Relaxed structures: amorphous Si62B33P5 oxide

A learned potential made each cell by melting and quenching, and DFT then relaxed it at 0 K.

A cell of the glass, with its volume free (B12O67P2Si22), relaxed in r2SCAN+rVV10:
103
Lattice="11.0746 0 0 0 11.0746 0 0 0 11.0746" pbc="T T T"
O 5.958 2.2 0.032
O 6.251 9.037 0.372
Si 5.055 0.945 0.487
O 3.873 6.446 0.468
O 1.123 8.403 0.518
O 1.912 5.17 0.61
O 3.568 1.485 0.747
B 1.256 3.979 0.721
B 2.326 0.888 0.759
O 6.468 4.517 0.851
B 3.065 5.589 1.199
O 9.151 10.167 1.221
O 8.683 5.639 1.613
O 5.558 0.035 1.772
Si 5.71 9.459 1.843
O 1.917 0.213 1.892
O 1.214 3.352 1.957
Si 0.675 8.166 2.035
Si 7.231 5.072 2.085
O 10.928 6.787 2.142
O 4.293 8.717 2.068
O 3.451 5.217 2.446
B 9.731 10.08 2.457
O 10.052 2.944 2.676
O 10.889 9.381 2.666
O 6.436 6.312 2.766
Si 9.565 6.33 2.792
B 0.331 3.075 2.949
O 1.979 7.865 2.898
O 4.726 3.322 3.129
O 7.565 3.893 3.166
O 6.566 8.944 3.157
B 3.804 4.319 3.382
O 8.717 7.579 3.383
Si 3.359 8.502 3.359
O 9.08 10.759 3.443
Si 2.41 0.261 3.456
O 3.419 1.487 3.638
B 4.623 2.085 3.739
Si 9.075 3.714 3.71
Si 7.113 7.494 3.666
O 9.719 5.195 3.958
O 3.118 9.985 3.962
O 0.735 2.991 4.248
O 5.649 1.508 4.416
O 1.182 0.505 4.464
O 3.933 7.616 4.587
O 3.298 4.405 4.674
B 8.851 10.59 4.777
O 8.938 2.884 5.102
O 6.982 6.951 5.202
O 7.738 0.132 5.3
Si 0.926 1.827 5.368
O 5.412 4.813 5.534
O 9.644 9.811 5.554
Si 6.452 0.974 5.698
B 4.122 4.417 5.753
B 3.803 8.158 5.856
Si 6.603 5.693 6.138
O 10.81 1.541 6.348
O 2.261 2.171 6.276
O 7.888 4.652 6.436
O 4.923 8.748 6.359
O 6.924 2.364 6.47
P 8.253 3.143 6.469
O 2.606 8.147 6.532
O 5.554 0.202 6.778
O 3.722 3.992 7.016
Si 10.063 9.89 7.13
O 1.167 4.285 7.21
O 0.635 9.811 7.171
P 2.286 3.36 7.32
Si 4.937 9.946 7.456
B 10.2 1.466 7.64
O 9.119 2.709 7.599
O 6.151 6.183 7.587
Si 2.083 9.255 7.633
O 9.525 0.199 7.77
O 9.359 8.58 7.842
O 3.365 10.271 7.779
O 5.907 9.373 8.646
O 2.432 2.655 8.723
O 11.012 1.756 8.765
O 8.334 6.282 8.932
Si 6.797 5.793 9.016
Si 9.277 7.569 9.126
O 1.861 8.714 9.142
O 6.819 4.18 9.355
O 10.807 7.26 9.578
Si 1.131 2.193 9.687
O 5.754 6.485 10.069
Si 0.579 8.561 10.095
O 10.605 9.854 10.1
Si 6.328 9.972 10.094
O 7.819 10.664 10.102
O 5.124 11.051 10.28
O 4.481 4.459 10.424
O 8.608 8.299 10.424
Si 5.925 3.726 10.646
B 4.682 5.84 10.649
O 1.554 0.986 10.717
O 0.748 3.42 10.673
Si 9.083 9.83 10.729

A cell of the glass, with its volume free (B11O63PSi22), relaxed in r2SCAN+rVV10:
97
Lattice="11.2574 0 0 0 11.2574 0 0 0 11.2574" pbc="T T T"
O 9.631 4.703 0.035
O 3.92 7.491 0
B 10.978 4.883 0.17
O 2.375 3.193 0.35
B 3.192 8.585 0.408
B 4.436 6.424 0.64
O 10.791 9.392 0.591
Si 6.287 4.615 0.727
O 10.169 1.816 0.814
O 8.711 10.476 0.779
O 0.333 4.539 1.353
O 2.378 8.54 1.512
O 7.24 5.592 1.601
O 5.241 1.116 1.652
O 5.676 3.419 1.651
Si 1.602 3.584 1.723
B 5.205 11.078 1.848
Si 9.906 10.026 1.858
B 6.087 2.165 1.997
O 4.327 6.214 1.989
O 5.082 9.873 1.993
Si 10.817 1.537 2.267
O 1.029 2.208 2.383
O 10.817 11.194 2.514
O 7.244 1.875 2.64
O 2.613 4.312 2.748
O 0.275 7.977 3.038
Si 1.881 8.203 3.006
O 9.298 9.123 3.047
Si 7.912 5.598 3.067
O 9.226 6.524 3.079
Si 3.429 5.64 3.182
O 9.846 2.186 3.339
O 8.287 4.128 3.543
O 2.414 6.798 3.62
Si 10.043 7.801 3.632
Si 8.317 2.538 3.673
O 2.366 9.388 4.006
O 6.755 6.136 4.102
O 4.408 5.322 4.431
O 8.068 1.849 5.099
P 5.827 5.334 5.095
O 10.075 7.756 5.252
O 6.275 4.004 5.473
Si 2.945 9.482 5.514
O 4.031 8.298 5.736
O 3.691 10.886 5.823
O 10.432 1.363 6.252
O 9.399 5.697 6.289
O 5.737 6.346 6.27
B 9.88 6.968 6.348
Si 8.898 1.839 6.474
O 1.679 9.296 6.528
B 0.437 1.583 6.706
O 1.066 2.801 6.728
O 3.599 2.042 6.842
Si 4.778 7.488 6.913
O 5.792 0.769 7.027
O 2.935 4.666 7.044
Si 4.182 0.552 7.071
O 9.015 3.31 7.065
O 1.159 0.518 7.176
Si 2.542 3.127 7.374
O 8.005 8.801 7.381
O 8.132 0.837 7.49
O 10.509 9.977 7.498
Si 9.463 4.726 7.606
O 10.155 7.444 7.617
Si 0.843 10.229 7.553
B 6.893 0.306 7.672
B 2.745 5.807 7.799
O 3.679 6.794 7.838
O 5.683 8.469 7.806
B 6.805 9.223 7.911
Si 9.486 8.858 8.047
O 10.952 4.736 8.245
O 6.757 10.459 8.497
O 3.757 11.075 8.473
O 1.646 6.035 8.554
O 8.483 5.048 8.872
O 2.602 3.059 8.996
B 0.567 5.388 9.062
O 1.409 10.031 9.06
O 9.295 8.981 9.652
Si 2.757 10.685 9.71
O 9.1 2.6 9.8
O 10.15 0.155 10.009
O 0.397 2.335 10.017
Si 8.6 4.1 10.188
Si 1.992 2.339 10.29
O 0.493 5.402 10.43
O 2.47 0.819 10.489
Si 10.25 1.698 10.472
O 7.157 3.901 10.844
O 3.266 9.668 10.832
Si 9.715 10.049 10.776
O 5.174 5.501 11.209

A cell of the glass, with its volume free (B12O67P2Si22), relaxed in r2SCAN+rVV10:
103
Lattice="11.2176 0 0 0 11.2176 0 0 0 11.2176" pbc="T T T"
O 3.222 5.664 0.196
O 6.593 8.199 0.338
O 7.374 10.671 0.26
O 0.498 8.54 0.434
Si 6.779 4.826 0.453
O 9.972 10.528 0.478
O 4.435 1.109 0.633
Si 3.927 4.274 0.697
O 5.48 4.177 1.174
Si 6.59 9.563 1.16
O 5.043 9.925 1.344
Si 10.78 9.476 1.39
O 7.803 5.292 1.617
O 2.623 10.844 1.771
Si 4.194 11.21 1.792
O 3.114 3.645 1.928
O 9.777 8.583 2.295
O 0.443 10.303 2.432
O 7.291 9.362 2.609
B 1.634 10.888 2.688
O 10.133 5.323 2.977
Si 8.526 5.533 3.042
O 0.942 4.144 3.168
O 4.669 0.362 3.28
Si 8.512 8.569 3.333
Si 2.529 3.923 3.382
O 8.137 7.01 3.546
O 9.315 2.324 3.673
B 11.215 4.944 3.722
O 1.78 0.228 3.936
O 3.155 5.283 4.015
O 7.999 4.461 4.182
O 3.027 2.758 4.38
B 5.078 11.021 4.465
P 8.7 3.14 4.708
O 8.778 9.221 4.786
O 6.193 0.337 5.012
O 0.183 5.368 5.039
O 1.313 9.147 5.099
O 4.406 10.012 5.098
Si 0.966 10.725 5.139
O 10.597 11.011 5.076
B 3.072 5.757 5.272
O 7.56 2.497 5.538
O 2.723 7.019 5.47
B 2.734 2.456 5.664
O 9.698 3.601 5.838
Si 9.41 10.243 5.871
Si 7.071 1.053 6.119
O 1.418 2.544 6.082
Si 2.083 8.274 6.221
B 4.526 9.221 6.247
Si 10.451 4.982 6.298
O 3.368 4.91 6.375
O 8.306 0.069 6.451
O 3.72 1.984 6.511
O 9.331 6.123 6.483
O 1.477 0.041 6.593
O 5.668 8.638 6.631
O 3.334 9.002 6.928
Si 0.951 1.452 7.195
O 5.304 6.211 7.202
O 7.463 7.284 7.19
O 10.115 9.505 7.151
B 8.192 6.163 7.264
O 0.965 7.801 7.287
O 6.158 1.495 7.386
O 10.601 1.293 7.545
B 6.124 7.622 7.536
P 4.282 5.211 7.613
O 0.073 4.761 7.667
Si 4.731 2.15 7.758
O 4.847 3.817 7.995
O 7.871 5.085 8.079
Si 11.04 8.599 8.105
O 1.666 1.871 8.576
O 8.849 2.781 8.667
O 3.43 5.75 8.768
O 10.141 7.443 8.836
O 5.909 7.892 8.935
Si 9.843 1.569 8.959
B 11.191 4.947 9.041
O 4.304 1.395 9.126
Si 8.554 4.239 9.281
O 0.539 9.347 9.382
O 8.907 0.398 9.512
B 9.054 7.811 9.578
O 10.022 4.804 9.717
B 1.156 1.671 9.841
O 1.107 5.17 9.781
O 8.791 9.115 9.833
O 8.189 6.871 10.016
O 11.033 1.797 10.072
Si 2.425 6.05 10.054
O 2.018 7.608 10.089
Si 6.612 7.296 10.24
B 1.028 8.514 10.392
Si 3.657 1.732 10.581
O 3.754 3.339 10.617
O 7.633 3.973 10.59
Si 8.753 10.505 10.645
O 5.987 5.904 10.737
O 2.075 1.353 10.789

A cell of the glass, with its volume free (B12O67P2Si22), relaxed in r2SCAN+rVV10:
103
Lattice="11.327 0 0 0 11.327 0 0 0 11.327" pbc="T T T"
O 8.598 1.544 0.018
O 0.613 1.476 0.128
O 4.078 10.317 0.177
O 4.627 3.511 0.445
O 7.956 10.453 0.386
Si 7.28 6.365 0.481
O 0.509 4.081 0.601
O 2.598 5.247 0.567
O 1.131 10.323 0.632
B 4.106 0.249 0.691
O 5.306 0.894 0.764
O 6.174 5.248 0.777
Si 4.196 8.836 0.818
P 8.466 0.483 1.008
B 5.739 3.986 1.048
Si 1.404 0.489 1.133
O 2.976 0.865 1.146
B 1.372 5.003 1.127
Si 1.41 8.811 1.129
O 5.558 8.712 1.654
O 9.744 0.088 1.823
O 2.896 8.673 1.795
O 6.386 3.127 1.891
O 7.583 7.062 1.92
Si 6.034 1.548 2.032
O 7.475 0.777 2.194
O 0.987 5.701 2.228
O 0.325 8.483 2.276
O 0.802 0.678 2.64
O 10.302 2.564 2.701
Si 6.541 8.03 2.73
Si 10.576 0.993 2.932
O 3.514 3.979 3.106
O 5.171 1.141 3.335
B 9.661 3.527 3.424
O 7.374 9.122 3.572
Si 0.392 5.481 3.703
O 5.591 7.204 3.745
O 8.366 3.326 3.8
O 10.336 4.654 3.794
Si 0.081 8.44 3.879
O 9.918 8.966 4.179
O 10.164 0.609 4.431
P 3.081 4.399 4.433
O 0.125 6.902 4.374
B 5.318 1.427 4.647
O 1.568 4.755 4.596
O 6.398 4.92 4.63
O 1.221 9.245 4.691
Si 8.458 9.226 4.773
Si 7.24 3.597 4.932
Si 5.425 6.155 4.941
O 3.866 5.641 5.01
O 6.202 2.37 5.083
B 9.144 0.509 5.346
O 8.381 10.706 5.43
O 3.247 3.279 5.515
O 4.588 0.711 5.568
O 8.069 8.148 5.93
B 1.358 9.687 5.988
O 8.843 1.536 6.171
O 8.042 3.751 6.334
O 5.81 6.817 6.368
B 9.019 2.826 6.591
O 2.544 9.607 6.649
O 0.228 10.215 6.603
Si 6.98 7.711 7.046
Si 2.844 3.174 7.105
Si 4.727 0.848 7.166
O 10.139 3.246 7.221
O 1.367 2.579 7.272
O 6.259 0.53 7.663
O 3.961 2.151 7.709
O 2.895 4.679 7.655
O 6.297 9.054 7.656
Si 11.273 2.461 8.049
B 2.755 10.008 8.026
O 4.244 10.761 8
Si 0.31 10.829 8.118
O 10.865 0.91 8.187
O 7.702 6.866 8.231
Si 5.886 10.415 8.374
O 1.866 11.043 8.468
B 3.143 5.408 8.779
O 2.917 8.977 8.952
O 2.403 6.498 9.075
O 10.941 9.745 9.097
B 9.74 9.252 9.439
O 11.322 3.155 9.497
O 8.611 10.049 9.456
O 4.088 4.961 9.673
O 9.589 7.924 9.719
Si 8.236 7.035 9.75
O 6.348 10.45 9.918
Si 2.661 7.814 9.999
O 2.423 3.092 10.421
B 7.633 10.311 10.362
O 6.992 7.593 10.707
Si 0.852 2.937 10.831
O 8.478 5.778 10.808
O 4.02 7.771 10.931
Si 3.457 4.22 10.964
O 1.413 7.948 11.066
